Relaxed structures: Ge/Si0.78125Ge0.21875 on Si0.125Ge0.875(001)

Each layer is strained to the substrate's lattice, and an alloy is one quasirandom cell.

Bulk Si0.78125Ge0.21875, strained in its (001) plane (7 Ge and 25 Si atoms), relaxed in r2SCAN+rVV10:
32
Lattice="7.9521 0 0 0 7.9521 0 0 0 10.7212" pbc="T T T"
Si 0.001 0.008 0.681
Ge 3.98 3.992 0.695
Si 7.949 3.966 0.677
Si 3.975 7.938 0.699
Si 1.981 0.024 1.995
Si 5.972 -0.001 2.016
Si 1.961 3.952 2.02
Si 5.992 3.975 2.041
Si 1.982 1.977 3.342
Si 5.971 1.981 3.349
Ge 1.977 5.975 3.351
Si 5.975 5.97 3.359
Si 0.004 1.981 4.678
Si 3.974 1.96 4.654
Si 3.997 5.991 4.687
Si 7.931 5.972 4.712
Si 3.979 0.012 6.024
Si 7.949 0.008 6.02
Si 0.021 3.97 6.002
Ge 3.953 3.965 6.006
Si 1.98 0.023 7.34
Si 5.973 0.027 7.346
Ge 5.993 3.95 7.373
Si 1.959 3.955 7.365
Si 1.955 1.981 8.688
Si 5.996 1.955 8.711
Ge 1.979 5.973 8.712
Ge 5.972 5.998 8.734
Ge 3.976 1.958 10.028
Si -0.001 1.978 10.056
Si 0.004 5.971 10.102
Si 3.971 5.993 10.076

A superlattice of the two layers (57 Ge and 39 Si atoms), relaxed in r2SCAN:
96
Lattice="7.9521 0 0 0 7.9521 0 0 0 33.1084" pbc="T T T"
Ge 3.981 0.002 0.683
Ge 7.947 0.004 0.697
Ge 3.981 3.973 0.685
Ge 7.947 3.971 0.689
Ge 1.991 0 2.112
Ge 5.961 0.006 2.121
Ge 1.99 3.975 2.108
Ge 5.962 3.97 2.117
Ge 1.99 1.989 3.534
Ge 5.963 1.989 3.543
Ge 1.989 5.963 3.532
Ge 5.963 5.963 3.534
Ge 0.002 1.987 4.958
Ge 3.975 1.988 4.961
Ge 0.001 5.964 4.956
Ge 3.976 5.963 4.957
Ge 0.001 -0.001 6.38
Ge 0.001 3.976 6.379
Ge 3.976 3.976 6.38
Ge 3.976 7.951 6.38
Ge 5.964 0 7.801
Ge 1.988 3.976 7.802
Ge 5.964 3.976 7.801
Ge 1.988 7.951 7.802
Ge 1.989 1.988 9.223
Ge 5.964 1.988 9.224
Ge 1.989 5.963 9.223
Ge 5.964 5.964 9.224
Ge 0 1.989 10.645
Ge 3.976 1.988 10.647
Ge 0.001 5.963 10.644
Ge 3.976 5.964 10.646
Ge 3.976 -0.001 12.068
Ge 0.001 3.977 12.068
Ge 3.976 3.976 12.069
Ge 0.001 7.951 12.062
Ge 1.985 0.001 13.488
Ge 1.988 3.976 13.493
Ge 5.965 3.977 13.49
Ge 5.968 7.951 13.485
Ge 1.985 1.986 14.914
Ge 5.968 1.985 14.904
Ge 1.984 5.967 14.913
Ge 5.969 5.967 14.911
Ge 3.983 1.966 16.322
Ge 7.946 1.99 16.341
Ge -0.001 5.962 16.348
Ge 3.977 5.989 16.328
Si 3.982 0.003 17.714
Si 7.946 0.004 17.706
Ge 3.981 3.976 17.724
Si 7.948 3.972 17.72
Si 1.983 0.024 19.005
Si 1.962 3.953 19.047
Si 5.97 7.951 19.039
Si 5.991 3.977 19.072
Si 1.981 1.974 20.362
Si 5.972 1.98 20.373
Ge 1.98 5.979 20.373
Si 5.973 5.973 20.385
Si 0.004 1.98 21.701
Si 3.973 1.958 21.676
Si 3.996 5.994 21.713
Si 7.932 5.972 21.734
Si 3.979 0.013 23.05
Si 7.949 0.008 23.044
Si 0.022 3.97 23.024
Ge 3.952 3.964 23.029
Si 1.979 0.023 24.365
Si 5.973 0.026 24.371
Ge 5.994 3.95 24.398
Si 1.958 3.955 24.391
Si 1.953 1.98 25.714
Si 5.997 1.954 25.738
Ge 1.978 5.973 25.739
Ge 5.972 6 25.764
Si 0 1.976 27.085
Ge 3.975 1.957 27.055
Si 0.005 5.973 27.135
Si 3.97 5.994 27.107
Si 0.002 0.01 28.438
Ge 3.979 3.991 28.445
Si 7.949 3.964 28.426
Si 3.973 7.939 28.453
Si 1.983 0.026 29.759
Si 5.969 0.001 29.77
Si 1.959 3.95 29.769
Si 5.993 3.973 29.789
Si 1.984 1.985 31.106
Si 5.968 1.983 31.103
Ge 1.978 5.966 31.107
Si 5.973 5.967 31.105
Si 3.978 1.986 32.416
Si 7.95 1.982 32.425
Si 4.001 5.964 32.435
Si 7.925 5.969 32.453
